Relaxed structures from a DFT study of Rh(cyclo[C(CHCH3)CHCHCHCH])(CO)2 adsorbed on Rh(111)

They can include metastable forms and reference structures, such as a clean host or a free molecule. Learned potentials proposed many of the starting structures, and made any amorphous part.

A slab (C9H8O2Rh101), relaxed in rev-vdW-DF2 with the first 50 atoms held:
120
Lattice="13.4753 0 0 -6.7377 11.67 0 0 0 25" pbc="T T F"
Rh 0 1.556 6
Rh 2.695 1.556 6
Rh 5.39 1.556 6
Rh 8.085 1.556 6
Rh 10.78 1.556 6
Rh -1.347 3.89 6
Rh 1.348 3.89 6
Rh 4.043 3.89 6
Rh 6.738 3.89 6
Rh 9.433 3.89 6
Rh -2.695 6.224 6
Rh 0 6.224 6
Rh 2.695 6.224 6
Rh 5.39 6.224 6
Rh 8.085 6.224 6
Rh -4.043 8.558 6
Rh -1.347 8.558 6
Rh 1.348 8.558 6
Rh 4.043 8.558 6
Rh 6.738 8.558 6
Rh -5.39 10.892 6
Rh -2.695 10.892 6
Rh 0 10.892 6
Rh 2.695 10.892 6
Rh 5.39 10.892 6
Rh 1.348 0.778 8.2
Rh 4.043 0.778 8.2
Rh 6.738 0.778 8.2
Rh 9.433 0.778 8.2
Rh 12.128 0.778 8.2
Rh 0 3.112 8.2
Rh 2.695 3.112 8.2
Rh 5.39 3.112 8.2
Rh 8.085 3.112 8.2
Rh 10.78 3.112 8.2
Rh -1.347 5.446 8.2
Rh 1.348 5.446 8.2
Rh 4.043 5.446 8.2
Rh 6.738 5.446 8.2
Rh 9.433 5.446 8.2
Rh -2.695 7.78 8.2
Rh 0 7.78 8.2
Rh 2.695 7.78 8.2
Rh 5.39 7.78 8.2
Rh 8.085 7.78 8.2
Rh -4.043 10.114 8.2
Rh -1.347 10.114 8.2
Rh 1.348 10.114 8.2
Rh 4.043 10.114 8.2
Rh 6.738 10.114 8.2
Rh 2.694 4.673 10.347
Rh 1.349 2.337 10.354
Rh 4.048 2.342 10.358
Rh 6.739 2.337 10.361
Rh 9.432 2.332 10.355
Rh 12.125 2.332 10.363
Rh -2.693 4.67 10.356
Rh 0.005 4.671 10.361
Rh 5.386 4.692 10.39
Rh 8.081 4.676 10.357
Rh -1.341 7.006 10.361
Rh 1.351 7.001 10.366
Rh 4.052 7.01 10.379
Rh 6.726 7.009 10.389
Rh 9.425 7.003 10.361
Rh -2.699 9.334 10.357
Rh 0.002 9.336 10.357
Rh 2.705 9.328 10.35
Rh 5.398 9.328 10.37
Rh 8.068 9.328 10.382
Rh -4.043 11.667 10.355
Rh -1.34 11.669 10.363
Rh 1.365 11.66 10.38
Rh 4.034 11.662 10.38
Rh 6.731 11.664 10.352
Rh 0.009 1.561 12.525
Rh 2.701 1.555 12.529
Rh 5.388 1.556 12.527
Rh 8.089 1.568 12.53
Rh 10.785 1.583 12.531
Rh -1.346 3.897 12.534
Rh 1.346 3.852 12.521
Rh 4.037 3.879 12.535
Rh 6.738 3.867 12.519
Rh 9.436 3.89 12.524
Rh -2.69 6.22 12.529
Rh 8.113 6.208 12.513
Rh -4.026 8.573 12.515
Rh -1.377 8.577 12.524
Rh 4.064 8.569 12.471
Rh -5.377 10.91 12.526
Rh -2.696 10.903 12.527
Rh -0.014 10.903 12.54
Rh 5.422 10.927 12.516
Rh -0.033 6.205 12.633
Rh 2.707 6.184 12.576
Rh 1.313 8.587 12.576
Rh 2.699 10.909 12.712
Rh 5.389 6.222 12.78
Rh 6.744 8.582 12.755
C 1.33 6.988 13.887
C 3.331 10.882 14.628
C 6.396 6.414 14.713
C 7.106 7.716 14.703
Rh 2.885 8.999 14.692
C 4.993 6.665 14.904
C 6.13 8.759 14.853
H 6.889 5.488 15.02
H 8.148 7.808 15.016
O 1.558 7.087 15.093
C 4.838 8.113 15.247
H 6.374 9.751 15.238
H 4.31 5.918 15.307
O 10.469 0.032 15.391
C 4.125 8.591 16.393
H 4.475 9.556 16.779
H 3.082 6.774 16.999
C 3.464 7.712 17.417
H 2.624 8.237 17.897
H 4.187 7.468 18.216

A slab (C9H8O2Rh101), relaxed in rev-vdW-DF2 with the first 50 atoms held:
120
Lattice="13.4753 0 0 -6.7377 11.67 0 0 0 25" pbc="T T F"
Rh 0 1.556 6
Rh 2.695 1.556 6
Rh 5.39 1.556 6
Rh 8.085 1.556 6
Rh 10.78 1.556 6
Rh -1.347 3.89 6
Rh 1.348 3.89 6
Rh 4.043 3.89 6
Rh 6.738 3.89 6
Rh 9.433 3.89 6
Rh -2.695 6.224 6
Rh 0 6.224 6
Rh 2.695 6.224 6
Rh 5.39 6.224 6
Rh 8.085 6.224 6
Rh -4.043 8.558 6
Rh -1.347 8.558 6
Rh 1.348 8.558 6
Rh 4.043 8.558 6
Rh 6.738 8.558 6
Rh -5.39 10.892 6
Rh -2.695 10.892 6
Rh 0 10.892 6
Rh 2.695 10.892 6
Rh 5.39 10.892 6
Rh 1.348 0.778 8.2
Rh 4.043 0.778 8.2
Rh 6.738 0.778 8.2
Rh 9.433 0.778 8.2
Rh 12.128 0.778 8.2
Rh 0 3.112 8.2
Rh 2.695 3.112 8.2
Rh 5.39 3.112 8.2
Rh 8.085 3.112 8.2
Rh 10.78 3.112 8.2
Rh -1.347 5.446 8.2
Rh 1.348 5.446 8.2
Rh 4.043 5.446 8.2
Rh 6.738 5.446 8.2
Rh 9.433 5.446 8.2
Rh -2.695 7.78 8.2
Rh 0 7.78 8.2
Rh 2.695 7.78 8.2
Rh 5.39 7.78 8.2
Rh 8.085 7.78 8.2
Rh -4.043 10.114 8.2
Rh -1.347 10.114 8.2
Rh 1.348 10.114 8.2
Rh 4.043 10.114 8.2
Rh 6.738 10.114 8.2
Rh 4.042 2.328 10.345
Rh 0.002 0.013 10.356
Rh 2.691 0.022 10.384
Rh 5.386 0.003 10.355
Rh 8.084 0.002 10.356
Rh 10.782 0.004 10.354
Rh 1.35 2.35 10.397
Rh 6.722 2.337 10.37
Rh 9.431 2.337 10.356
Rh -1.342 2.35 10.379
Rh -2.68 4.659 10.377
Rh 0.013 4.658 10.408
Rh 2.68 4.667 10.372
Rh 5.387 4.667 10.361
Rh 8.085 4.67 10.355
Rh -4.035 6.992 10.364
Rh -1.341 6.992 10.363
Rh 1.329 6.988 10.382
Rh 4.034 6.989 10.364
Rh 6.737 6.995 10.354
Rh -5.392 9.339 10.356
Rh -2.698 9.337 10.355
Rh 0 9.333 10.35
Rh 2.691 9.329 10.357
Rh 5.388 9.333 10.353
Rh -0.037 1.51 12.519
Rh 5.395 1.514 12.538
Rh 10.755 1.537 12.524
Rh 8.078 1.553 12.529
Rh 4.044 3.895 12.496
Rh 9.407 3.873 12.523
Rh -2.719 6.243 12.516
Rh 8.109 6.242 12.521
Rh 2.688 6.274 12.515
Rh 6.729 8.547 12.531
Rh -4.046 8.558 12.523
Rh -1.347 8.585 12.511
Rh 1.346 8.589 12.525
Rh 4.048 8.567 12.53
Rh -5.418 10.851 12.525
Rh -2.691 10.864 12.524
Rh 0.002 10.893 12.525
Rh 2.693 10.891 12.526
Rh 5.378 10.88 12.525
Rh 6.765 3.88 12.621
Rh 5.394 6.26 12.626
Rh 2.665 1.477 12.663
Rh -1.36 3.852 12.686
Rh -0.01 6.255 12.671
Rh 1.378 3.915 12.755
C 5.38 4.673 13.889
C 2.475 1.278 14.622
Rh 3.388 2.99 14.724
C -0.527 3.662 14.722
C -1.608 4.611 14.685
C 0.412 5.838 14.716
C -1.021 5.963 14.656
C 0.762 4.394 14.809
H -1.564 6.845 15.005
H -0.625 2.648 15.116
H 10.865 4.419 15.071
O 5.126 4.488 15.081
H 1.052 6.613 15.139
O 2.056 0.552 15.463
C 1.831 3.93 15.718
H 2.959 5.788 15.976
H 1.488 3.065 16.313
C 2.522 4.976 16.574
H 3.329 4.536 17.177
H 1.795 5.419 17.28

A slab (C9H8O2Rh101), relaxed in rev-vdW-DF2 with the first 50 atoms held:
120
Lattice="13.4753 0 0 -6.7377 11.67 0 0 0 25" pbc="T T F"
Rh 0 1.556 6
Rh 2.695 1.556 6
Rh 5.39 1.556 6
Rh 8.085 1.556 6
Rh 10.78 1.556 6
Rh -1.347 3.89 6
Rh 1.348 3.89 6
Rh 4.043 3.89 6
Rh 6.738 3.89 6
Rh 9.433 3.89 6
Rh -2.695 6.224 6
Rh 0 6.224 6
Rh 2.695 6.224 6
Rh 5.39 6.224 6
Rh 8.085 6.224 6
Rh -4.043 8.558 6
Rh -1.347 8.558 6
Rh 1.348 8.558 6
Rh 4.043 8.558 6
Rh 6.738 8.558 6
Rh -5.39 10.892 6
Rh -2.695 10.892 6
Rh 0 10.892 6
Rh 2.695 10.892 6
Rh 5.39 10.892 6
Rh 1.348 0.778 8.2
Rh 4.043 0.778 8.2
Rh 6.738 0.778 8.2
Rh 9.433 0.778 8.2
Rh 12.128 0.778 8.2
Rh 0 3.112 8.2
Rh 2.695 3.112 8.2
Rh 5.39 3.112 8.2
Rh 8.085 3.112 8.2
Rh 10.78 3.112 8.2
Rh -1.347 5.446 8.2
Rh 1.348 5.446 8.2
Rh 4.043 5.446 8.2
Rh 6.738 5.446 8.2
Rh 9.433 5.446 8.2
Rh -2.695 7.78 8.2
Rh 0 7.78 8.2
Rh 2.695 7.78 8.2
Rh 5.39 7.78 8.2
Rh 8.085 7.78 8.2
Rh -4.043 10.114 8.2
Rh -1.347 10.114 8.2
Rh 1.348 10.114 8.2
Rh 4.043 10.114 8.2
Rh 6.738 10.114 8.2
Rh 0.003 0.003 10.352
Rh 2.694 0.017 10.38
Rh 5.387 0.003 10.358
Rh 8.085 0 10.355
Rh 10.783 0.002 10.354
Rh -1.344 2.348 10.382
Rh 1.352 2.341 10.376
Rh 4.041 2.335 10.37
Rh 6.725 2.334 10.364
Rh 9.433 2.339 10.357
Rh -2.685 4.674 10.377
Rh -0.013 4.665 10.4
Rh 2.685 4.668 10.355
Rh 5.385 4.662 10.372
Rh 8.087 4.67 10.36
Rh -4.032 6.994 10.366
Rh -1.338 6.988 10.377
Rh 1.337 6.993 10.375
Rh 4.039 6.992 10.358
Rh 6.745 6.994 10.355
Rh -5.384 9.332 10.361
Rh -2.694 9.335 10.36
Rh 0 9.331 10.352
Rh 2.693 9.327 10.358
Rh 5.392 9.331 10.352
Rh -0.026 1.51 12.515
Rh 5.397 1.512 12.529
Rh 8.084 1.546 12.528
Rh 10.764 1.522 12.52
Rh 1.361 3.893 12.539
Rh 9.403 3.868 12.525
Rh 8.115 6.24 12.517
Rh 2.688 6.264 12.517
Rh 6.736 8.549 12.531
Rh -4.036 8.554 12.523
Rh -1.34 8.588 12.522
Rh 1.35 8.576 12.526
Rh 4.054 8.561 12.527
Rh -5.402 10.86 12.527
Rh -2.691 10.877 12.526
Rh 0.012 10.889 12.525
Rh 2.698 10.884 12.525
Rh 5.387 10.874 12.524
Rh 4.045 3.897 12.581
Rh 6.764 3.876 12.612
Rh -2.68 6.236 12.61
Rh 5.403 6.256 12.607
Rh 2.686 1.505 12.703
Rh -1.364 3.832 12.698
Rh 0.017 6.23 12.65
C 5.425 4.678 13.944
C 2.228 1.526 14.625
C -2.045 5.931 14.619
Rh 2.696 3.425 14.678
C -2.163 4.467 14.68
C -0.591 6.227 14.722
C -0.856 3.888 14.803
C 0.117 4.98 14.943
H 10.391 3.961 14.977
O 5.349 4.671 15.145
H 2.308 6.725 15.08
H -0.652 2.888 15.189
H -2.764 6.564 15.154
H -0.242 7.165 15.16
O 1.802 0.839 15.496
C 1.414 4.807 15.571
C 2.19 6.052 15.95
H 3.194 5.813 16.326
H 1.347 4.051 16.392
H 1.665 6.623 16.739

A slab (C9H8O2Rh101), relaxed in rev-vdW-DF2 with the first 50 atoms held:
120
Lattice="13.4753 0 0 -6.7377 11.67 0 0 0 25" pbc="T T F"
Rh 0 1.556 6
Rh 2.695 1.556 6
Rh 5.39 1.556 6
Rh 8.085 1.556 6
Rh 10.78 1.556 6
Rh -1.347 3.89 6
Rh 1.348 3.89 6
Rh 4.043 3.89 6
Rh 6.738 3.89 6
Rh 9.433 3.89 6
Rh -2.695 6.224 6
Rh 0 6.224 6
Rh 2.695 6.224 6
Rh 5.39 6.224 6
Rh 8.085 6.224 6
Rh -4.043 8.558 6
Rh -1.347 8.558 6
Rh 1.348 8.558 6
Rh 4.043 8.558 6
Rh 6.738 8.558 6
Rh -5.39 10.892 6
Rh -2.695 10.892 6
Rh 0 10.892 6
Rh 2.695 10.892 6
Rh 5.39 10.892 6
Rh 1.348 0.778 8.2
Rh 4.043 0.778 8.2
Rh 6.738 0.778 8.2
Rh 9.433 0.778 8.2
Rh 12.128 0.778 8.2
Rh 0 3.112 8.2
Rh 2.695 3.112 8.2
Rh 5.39 3.112 8.2
Rh 8.085 3.112 8.2
Rh 10.78 3.112 8.2
Rh -1.347 5.446 8.2
Rh 1.348 5.446 8.2
Rh 4.043 5.446 8.2
Rh 6.738 5.446 8.2
Rh 9.433 5.446 8.2
Rh -2.695 7.78 8.2
Rh 0 7.78 8.2
Rh 2.695 7.78 8.2
Rh 5.39 7.78 8.2
Rh 8.085 7.78 8.2
Rh -4.043 10.114 8.2
Rh -1.347 10.114 8.2
Rh 1.348 10.114 8.2
Rh 4.043 10.114 8.2
Rh 6.738 10.114 8.2
Rh 0.002 0.009 10.357
Rh 2.698 0.01 10.36
Rh 5.391 0.003 10.359
Rh 10.784 0.002 10.355
Rh -1.343 2.349 10.375
Rh 6.732 2.34 10.357
Rh 9.437 2.335 10.352
Rh 1.35 2.353 10.378
Rh 4.039 2.357 10.386
Rh -2.678 4.661 10.369
Rh 0.012 4.667 10.385
Rh 2.691 4.664 10.395
Rh 5.381 4.673 10.385
Rh 8.082 4.669 10.357
Rh -4.036 6.995 10.361
Rh -1.325 6.988 10.375
Rh 1.347 6.985 10.382
Rh 4.036 6.986 10.371
Rh 6.723 6.994 10.376
Rh -2.69 9.331 10.355
Rh 0.006 9.325 10.355
Rh 2.7 9.324 10.362
Rh 5.388 9.33 10.354
Rh 8.083 9.331 10.353
Rh 1.349 11.666 10.355
Rh -0.01 1.509 12.514
Rh 2.693 1.516 12.53
Rh 5.407 1.523 12.523
Rh 8.09 1.542 12.522
Rh 10.763 1.538 12.519
Rh 6.77 3.868 12.522
Rh 9.422 3.87 12.514
Rh -2.719 6.238 12.51
Rh 8.115 6.223 12.518
Rh 2.679 6.252 12.513
Rh -4.036 8.564 12.523
Rh -1.35 8.575 12.525
Rh 1.351 8.571 12.528
Rh 4.048 8.589 12.539
Rh 6.756 8.583 12.523
Rh -5.386 10.883 12.526
Rh -2.694 10.879 12.527
Rh 0.006 10.884 12.525
Rh 2.695 10.89 12.528
Rh 5.39 10.884 12.526
Rh -0.006 6.248 12.642
Rh 1.324 3.849 12.664
Rh 4.052 3.815 12.692
Rh -1.363 3.882 12.668
Rh 5.465 6.259 12.683
C 4.145 3.718 14.63
C 5.715 6.315 14.619
C -0.677 3.508 14.696
C -1.376 4.764 14.665
Rh 3.788 5.696 14.687
C -0.374 5.855 14.72
C 0.773 3.789 14.764
H -2.397 4.907 15.026
C 0.905 5.223 15.03
H -1.103 2.575 15.069
H 1.448 3.075 15.245
H -0.642 6.809 15.181
H 1.544 7.93 15.367
O 6.423 6.551 15.535
O 4.305 3.028 15.579
C 1.975 5.837 15.765
C 1.812 7.276 16.214
H 2.371 5.153 16.541
H 2.74 7.666 16.658
H 1.022 7.372 16.981
